Relaxed structures: P6/mmm SrPd5(10-10) on P-3m1 La2O3(0001)

4 cells of SrPd5(10-10) on 7 of La2O3(0001), with [1-21-6] along [5-4-10]; the film is strained by +2.4% and −3.6% in the plane and +0.8% along its normal. The learned potential PET-MAD placed the film on the substrate, for up to three pairs of terminations. DFT then relaxed up to 6 Å on each side of the interface, with the rest of the substrate held and the rest of the film rigid, and the same atoms of each slab alone.

The interface (42 La, 63 O, 60 Pd and 12 Sr atoms), relaxed in r2SCAN+rVV10:
177
Lattice="-1.9621 10.1951 0 -7.8482 -6.7967 0 0 0 44.8" pbc="T T F"
O -7.849 -4.535 7.124
O -5.888 -1.136 7.124
O -1.963 -1.136 7.124
O -7.849 2.262 7.124
O -3.925 2.262 7.124
O -5.887 5.66 7.124
O -1.963 5.66 7.124
La -7.851 -2.271 7.752
La -3.927 -2.271 7.752
La -5.889 1.127 7.752
La -1.965 1.127 7.752
La -7.851 4.525 7.752
La -3.927 4.525 7.752
La -1.965 7.924 7.752
O -7.846 -6.79 9.287
O -5.883 -3.392 9.287
O -7.846 0.007 9.287
O -3.921 0.007 9.287
O -5.883 3.405 9.287
O -1.959 3.405 9.287
O -3.921 6.803 9.287
La -7.851 -4.533 10.782
La -5.889 -1.135 10.782
La -1.965 -1.135 10.782
La -7.851 2.263 10.782
La -3.927 2.263 10.782
La -5.889 5.662 10.782
La -1.965 5.662 10.782
O -7.846 -2.265 11.455
O -3.922 -2.265 11.455
O -5.884 1.134 11.455
O -1.96 1.134 11.455
O -7.846 4.532 11.455
O -3.922 4.532 11.455
O -1.96 7.93 11.455
O -7.848 -4.531 13.221
O -5.886 -1.133 13.221
O -1.962 -1.133 13.221
O -7.848 2.266 13.221
O -3.924 2.266 13.221
O -5.886 5.664 13.221
O -1.962 5.664 13.221
La -7.848 -2.266 13.879
La -3.924 -2.266 13.879
La -5.886 1.133 13.879
La -1.962 1.133 13.879
La -7.848 4.531 13.879
La -3.924 4.531 13.879
La -1.962 7.929 13.879
O -5.886 -3.398 15.369
O -7.848 0 15.369
O -3.924 0 15.369
O 0 0 15.369
O -5.886 3.398 15.369
O -1.962 3.398 15.369
O -3.924 6.797 15.369
La -7.848 -4.531 16.86
La -5.886 -1.133 16.86
La -1.962 -1.133 16.86
La -7.848 2.266 16.86
La -3.924 2.266 16.86
La -5.886 5.664 16.86
La -1.962 5.664 16.86
O -7.848 -2.266 17.518
O -3.924 -2.266 17.518
O -5.886 1.133 17.518
O -1.962 1.133 17.518
O -7.848 4.531 17.518
O -3.924 4.531 17.518
O -1.962 7.929 17.518
O -1.964 5.628 19.232
O -7.854 -4.559 19.267
O -1.933 -1.167 19.342
O -7.814 2.238 19.349
O -3.939 2.293 19.296
O -5.925 5.749 19.326
O -5.9 -1.122 19.416
La -1.974 1.143 19.926
La -3.953 4.574 19.934
La -7.893 -2.314 19.991
La -3.919 -2.201 20.001
La -5.842 1.153 20.029
La -7.853 4.527 19.979
La -1.918 7.849 19.952
O -3.717 0.16 21.282
O -5.857 3.668 21.409
O -2.02 3.426 21.521
O -3.741 6.676 21.486
O -6.248 -3.577 21.568
O -8.151 -0.218 21.565
O -9.701 3.237 21.608
O -4.015 -2.235 22.759
La -1.975 -1.18 22.769
O -5.956 1.125 22.777
La -3.908 2.229 22.832
La -5.903 5.651 22.916
La -6.014 -1.151 23.031
La -2.06 5.595 23.012
La -7.807 -4.561 23.147
La -7.943 2.217 23.081
O -1.962 1.1 23.485
O -7.787 4.474 23.706
O -4.013 4.463 23.707
O -7.925 -2.306 23.804
O -2.143 7.864 23.841
Pd -1.968 0.239 25.416
Pd -8.613 0.359 25.421
Pd -4.951 3.62 25.39
Pd -5.791 -3.091 25.557
Pd -7.472 4.479 25.791
Pd -3.387 7.828 25.843
Pd -8.334 -2.295 25.864
Pd -4.401 1.083 25.944
Pd -2.477 2.811 26.138
Pd -6.364 -0.601 26.207
Pd -9.378 2.784 26.245
Pd -5.402 6.141 26.161
Pd -3.808 -1.415 26.618
Pd -6.747 2.054 26.684
Pd -7.819 -4.79 26.757
Pd -2.868 5.394 26.784
Pd -8.12 3.834 28.333
Pd -1.28 3.823 28.338
Pd -4.257 7.231 28.333
Sr -5.749 -3.027 28.437
Sr -8.738 0.395 28.406
Pd -5.238 0.379 28.379
Sr -1.905 0.391 28.415
Sr -4.773 3.743 28.403
Pd -7.721 -4.724 29.908
Pd -6.737 2.083 29.93
Pd -2.815 5.478 29.901
Pd -3.783 -1.318 29.961
Pd -8.184 -2.149 30.703
Pd -6.221 -0.45 30.706
Pd -4.26 1.25 30.703
Pd -9.164 2.948 30.706
Pd -2.297 2.948 30.706
Pd -7.203 4.648 30.703
Pd -5.24 6.346 30.706
Pd -3.279 8.046 30.703
Pd -5.733 -2.999 31.482
Pd -8.677 0.4 31.482
Pd -1.809 0.4 31.482
Pd -4.752 3.798 31.482
Sr -7.699 -4.691 33.027
Pd -7.205 -1.299 33.04
Sr -3.775 -1.293 33.027
Sr -6.718 2.106 33.027
Pd -3.28 2.099 33.04
Pd -6.224 5.498 33.04
Sr -2.794 5.504 33.027
Pd -2.299 8.896 33.04
Pd -5.731 -3 34.583
Pd -8.675 0.398 34.583
Pd -1.807 0.398 34.583
Pd -4.75 3.797 34.583
Pd -8.187 -2.152 35.373
Pd -6.225 -0.454 35.381
Pd -4.263 1.247 35.373
Pd -9.168 2.945 35.381
Pd -2.3 2.945 35.381
Pd -7.206 4.645 35.373
Pd -5.244 6.343 35.381
Pd -3.282 8.043 35.373
Pd -7.695 -4.699 36.143
Pd -3.771 -1.301 36.143
Pd -6.714 2.098 36.143
Pd -2.79 5.496 36.143
Sr -5.733 -2.995 37.627
Sr -8.676 0.404 37.627
Sr -1.809 0.404 37.627
Sr -4.752 3.802 37.627
Pd -5.24 0.402 37.705
Pd -8.183 3.8 37.705
Pd -1.316 3.8 37.705
Pd -4.259 7.199 37.705

The strained slab of P6/mmm SrPd5(10-10) alone (60 Pd and 12 Sr atoms), relaxed in r2SCAN+rVV10:
72
Lattice="-1.9621 10.1951 0 -7.8482 -6.7967 0 0 0 25.6" pbc="T T F"
Pd -5.747 -2.997 6.703
Pd -8.69 0.402 6.704
Pd -1.823 0.402 6.701
Pd -4.766 3.799 6.702
Pd -8.192 -2.139 7.284
Pd -6.245 -0.457 7.285
Pd -4.267 1.258 7.285
Pd -9.189 2.942 7.286
Pd -2.322 2.942 7.286
Pd -7.211 4.658 7.283
Pd -5.264 6.34 7.287
Pd -3.287 8.056 7.285
Pd -7.709 -4.696 7.85
Pd -6.727 2.101 7.845
Pd -3.785 -1.298 7.86
Pd -2.804 5.499 7.86
Sr -5.75 -2.993 9.605
Sr -8.69 0.407 9.605
Pd -5.258 0.405 9.593
Sr -1.823 0.407 9.605
Pd -8.198 3.801 9.592
Sr -4.769 3.802 9.605
Pd -1.331 3.801 9.593
Pd -4.275 7.2 9.594
Pd -7.708 -4.694 11.177
Pd -3.784 -1.295 11.174
Pd -6.727 2.103 11.179
Pd -2.802 5.501 11.174
Pd -8.198 -2.144 11.924
Pd -6.235 -0.445 11.927
Pd -4.274 1.255 11.924
Pd -9.178 2.953 11.927
Pd -2.31 2.953 11.927
Pd -7.217 4.653 11.924
Pd -5.253 6.352 11.927
Pd -3.293 8.052 11.924
Pd -5.747 -2.994 12.703
Pd -8.69 0.405 12.703
Pd -1.823 0.405 12.703
Pd -4.766 3.803 12.703
Sr -7.712 -4.686 14.248
Sr -3.788 -1.288 14.248
Sr -6.731 2.111 14.248
Sr -2.807 5.509 14.248
Pd -7.218 -1.294 14.261
Pd -3.294 2.104 14.261
Pd -6.237 5.503 14.261
Pd -2.313 8.901 14.261
Pd -5.745 -2.995 15.803
Pd -8.688 0.403 15.803
Pd -1.821 0.403 15.803
Pd -4.764 3.802 15.803
Pd -8.201 -2.147 16.594
Pd -6.238 -0.449 16.601
Pd -4.277 1.251 16.594
Pd -9.181 2.95 16.601
Pd -2.314 2.95 16.601
Pd -7.22 4.65 16.594
Pd -5.257 6.348 16.601
Pd -3.296 8.048 16.594
Pd -7.709 -4.694 17.364
Pd -3.785 -1.296 17.364
Pd -6.728 2.103 17.364
Pd -2.803 5.501 17.364
Sr -5.747 -2.99 18.848
Sr -8.69 0.409 18.848
Sr -1.823 0.409 18.848
Sr -4.766 3.807 18.848
Pd -5.254 0.407 18.925
Pd -8.197 3.806 18.925
Pd -1.33 3.806 18.925
Pd -4.273 7.204 18.925

The interface (42 La, 63 O, 60 Pd and 12 Sr atoms), relaxed in r2SCAN+rVV10:
177
Lattice="-1.9621 10.1951 0 -7.8482 -6.7967 0 0 0 44.8" pbc="T T F"
O -7.849 -4.535 6.94
O -5.888 -1.136 6.94
O -1.963 -1.136 6.94
O -7.849 2.262 6.94
O -3.925 2.262 6.94
O -5.887 5.66 6.94
O -1.963 5.66 6.94
La -7.851 -2.271 7.568
La -3.927 -2.271 7.568
La -5.889 1.127 7.568
La -1.965 1.127 7.568
La -7.851 4.525 7.568
La -3.927 4.525 7.568
La -1.965 7.924 7.568
O -7.846 -6.79 9.103
O -5.883 -3.392 9.103
O -7.846 0.007 9.103
O -3.921 0.007 9.103
O -5.883 3.405 9.103
O -1.959 3.405 9.103
O -3.921 6.803 9.103
La -7.851 -4.533 10.597
La -5.889 -1.135 10.597
La -1.965 -1.135 10.597
La -7.851 2.263 10.597
La -3.927 2.263 10.597
La -5.889 5.662 10.597
La -1.965 5.662 10.597
O -7.846 -2.265 11.271
O -3.922 -2.265 11.271
O -5.884 1.134 11.271
O -1.96 1.134 11.271
O -7.846 4.532 11.271
O -3.922 4.532 11.271
O -1.96 7.93 11.271
O -7.848 -4.531 13.037
O -5.886 -1.133 13.037
O -1.962 -1.133 13.037
O -7.848 2.266 13.037
O -3.924 2.266 13.037
O -5.886 5.664 13.037
O -1.962 5.664 13.037
La -7.848 -2.266 13.695
La -3.924 -2.266 13.695
La -5.886 1.133 13.695
La -1.962 1.133 13.695
La -7.848 4.531 13.695
La -3.924 4.531 13.695
La -1.962 7.929 13.695
O -5.886 -3.398 15.185
O -7.848 0 15.185
O -3.924 0 15.185
O 0 0 15.185
O -5.886 3.398 15.185
O -1.962 3.398 15.185
O -3.924 6.797 15.185
La -7.848 -4.531 16.676
La -5.886 -1.133 16.676
La -1.962 -1.133 16.676
La -7.848 2.266 16.676
La -3.924 2.266 16.676
La -5.886 5.664 16.676
La -1.962 5.664 16.676
O -7.848 -2.266 17.334
O -3.924 -2.266 17.334
O -5.886 1.133 17.334
O -1.962 1.133 17.334
O -7.848 4.531 17.334
O -3.924 4.531 17.334
O -1.962 7.929 17.334
O -7.881 -4.539 19.138
O -5.912 -1.137 19.087
O -7.874 2.268 19.119
O -3.909 2.278 19.136
O -5.881 5.67 19.079
O -1.937 5.66 19.126
O -1.915 -1.129 19.167
La -3.934 4.564 19.748
La -7.822 -2.283 19.82
La -3.949 -2.247 19.753
La -5.905 1.134 19.77
La -1.979 1.124 19.785
La -7.845 4.551 19.792
La -1.919 7.888 19.806
O -5.779 -3.435 21.17
O -4.018 -0.002 21.166
O -5.893 3.494 21.245
O -7.756 -0.025 21.257
O -3.97 6.759 21.287
O -2.05 3.453 21.383
O -9.744 3.424 21.45
La -3.948 2.362 22.649
La -1.932 -1.235 22.725
La -5.874 -0.996 22.731
La -5.905 5.767 22.655
La -7.892 2.318 22.935
La -1.945 5.475 22.93
La -7.944 -4.687 23.041
O -3.961 -2.193 23.323
O -7.682 -2.348 23.401
O -2.173 0.997 23.381
O -5.852 1.261 23.371
O -1.954 7.799 23.41
O -4.096 4.488 23.592
O -7.69 4.568 23.665
Pd -3.421 -2.481 25.433
Pd -2.638 4.214 25.43
Pd -7.178 -5.888 25.484
Pd -6.365 0.882 25.462
Sr -5.856 4.226 25.742
Sr -6.926 -2.454 25.822
Sr -2.889 0.794 25.796
Sr -2.005 7.714 25.882
Pd -0.996 2.587 27.044
Pd -4.916 -0.818 27.24
Pd -7.819 2.6 27.243
Pd -3.973 5.959 27.208
Pd -7.371 0.043 27.849
Pd -0.513 0.039 27.811
Pd -1.48 5.125 27.81
Pd -6.413 -5.054 27.945
Pd -4.439 -3.372 27.856
Pd -2.465 -1.69 27.882
Pd -5.391 1.721 27.901
Pd -3.422 3.417 27.924
Pd -5.894 4.281 28.744
Pd -6.869 -2.498 28.78
Pd -2.951 0.868 28.778
Pd -1.962 7.682 28.811
Pd -8.352 -0.826 30.248
Sr -0.99 2.592 30.246
Pd -5.388 -4.207 30.267
Sr -4.911 -0.812 30.292
Pd -1.464 -0.798 30.251
Sr -7.849 2.593 30.293
Pd -4.426 2.585 30.271
Sr -3.937 5.982 30.277
Pd -6.871 -2.511 31.823
Pd -2.947 0.887 31.823
Pd -5.89 4.286 31.823
Pd -1.966 7.684 31.823
Pd -6.378 -5.059 32.602
Pd -4.418 -3.359 32.599
Pd -2.454 -1.661 32.602
Pd -7.361 0.039 32.599
Pd -0.493 0.039 32.599
Pd -5.397 1.737 32.602
Pd -3.437 3.437 32.599
Pd -1.473 5.136 32.602
Pd -4.909 -0.812 33.359
Pd -7.852 2.586 33.359
Pd -0.985 2.586 33.359
Pd -3.928 5.984 33.359
Pd -7.361 -5.909 34.932
Sr -6.876 -2.502 34.921
Pd -3.437 -2.511 34.932
Pd -6.38 0.888 34.932
Sr -2.952 0.896 34.921
Sr -5.895 4.294 34.921
Pd -2.455 4.286 34.932
Sr -1.971 7.693 34.921
Pd -4.906 -0.815 36.637
Pd -7.849 2.584 36.637
Pd -0.982 2.584 36.637
Pd -3.925 5.982 36.637
Pd -6.371 -5.058 37.273
Pd -4.425 -3.371 37.269
Pd -2.447 -1.659 37.273
Pd -7.368 0.027 37.269
Pd -0.5 0.027 37.269
Pd -5.39 1.739 37.273
Pd -3.443 3.425 37.269
Pd -1.466 5.137 37.273
Pd -6.87 -2.516 37.843
Pd -2.946 0.882 37.843
Pd -5.889 4.281 37.843
Pd -1.965 7.679 37.843

The strained slab of P6/mmm SrPd5(10-10) alone (60 Pd and 12 Sr atoms), relaxed in r2SCAN+rVV10:
72
Lattice="-1.9621 10.1951 0 -7.8482 -6.7967 0 0 0 25.6" pbc="T T F"
Pd -7.356 -5.906 6.662
Pd -3.432 -2.507 6.662
Pd -6.377 0.889 6.663
Pd -2.453 4.289 6.662
Sr -6.872 -2.506 6.769
Sr -2.947 0.892 6.77
Sr -5.89 4.293 6.77
Sr -1.966 7.691 6.769
Pd -4.907 -0.811 8.237
Pd -7.848 2.589 8.237
Pd -0.982 2.588 8.236
Pd -3.924 5.987 8.238
Pd -6.379 -5.06 9.004
Pd -4.416 -3.358 9
Pd -2.455 -1.661 9.004
Pd -7.359 0.041 9.002
Pd -0.492 0.04 9
Pd -5.397 1.737 9.003
Pd -3.435 3.44 9.001
Pd -1.472 5.135 9.003
Pd -6.867 -2.508 9.812
Pd -2.943 0.89 9.812
Pd -5.887 4.288 9.813
Pd -1.963 7.686 9.813
Pd -5.396 -4.207 11.348
Pd -8.34 -0.809 11.348
Sr -4.912 -0.801 11.35
Pd -1.472 -0.809 11.348
Sr -7.853 2.593 11.349
Pd -4.415 2.589 11.348
Sr -0.982 2.591 11.349
Sr -3.929 5.992 11.35
Pd -6.868 -2.508 12.905
Pd -2.943 0.89 12.905
Pd -5.887 4.288 12.905
Pd -1.962 7.687 12.905
Pd -6.375 -5.057 13.684
Pd -4.414 -3.357 13.681
Pd -2.451 -1.658 13.684
Pd -7.357 0.042 13.681
Pd -0.49 0.042 13.681
Pd -5.394 1.74 13.684
Pd -3.433 3.44 13.681
Pd -1.47 5.138 13.684
Pd -4.906 -0.81 14.441
Pd -7.849 2.589 14.441
Pd -0.982 2.589 14.441
Pd -3.925 5.987 14.441
Pd -7.357 -5.906 16.015
Sr -6.872 -2.5 16.003
Pd -3.433 -2.508 16.015
Pd -6.376 0.89 16.015
Sr -2.948 0.899 16.003
Sr -5.891 4.297 16.003
Pd -2.452 4.289 16.015
Sr -1.967 7.695 16.003
Pd -4.903 -0.812 17.719
Pd -7.846 2.586 17.719
Pd -0.979 2.586 17.719
Pd -3.922 5.985 17.719
Pd -6.368 -5.055 18.355
Pd -4.421 -3.369 18.351
Pd -2.443 -1.657 18.355
Pd -7.364 0.03 18.351
Pd -0.497 0.03 18.351
Pd -5.386 1.742 18.355
Pd -3.44 3.428 18.351
Pd -1.462 5.14 18.355
Pd -6.867 -2.514 18.925
Pd -2.943 0.885 18.925
Pd -5.886 4.283 18.925
Pd -1.962 7.682 18.925
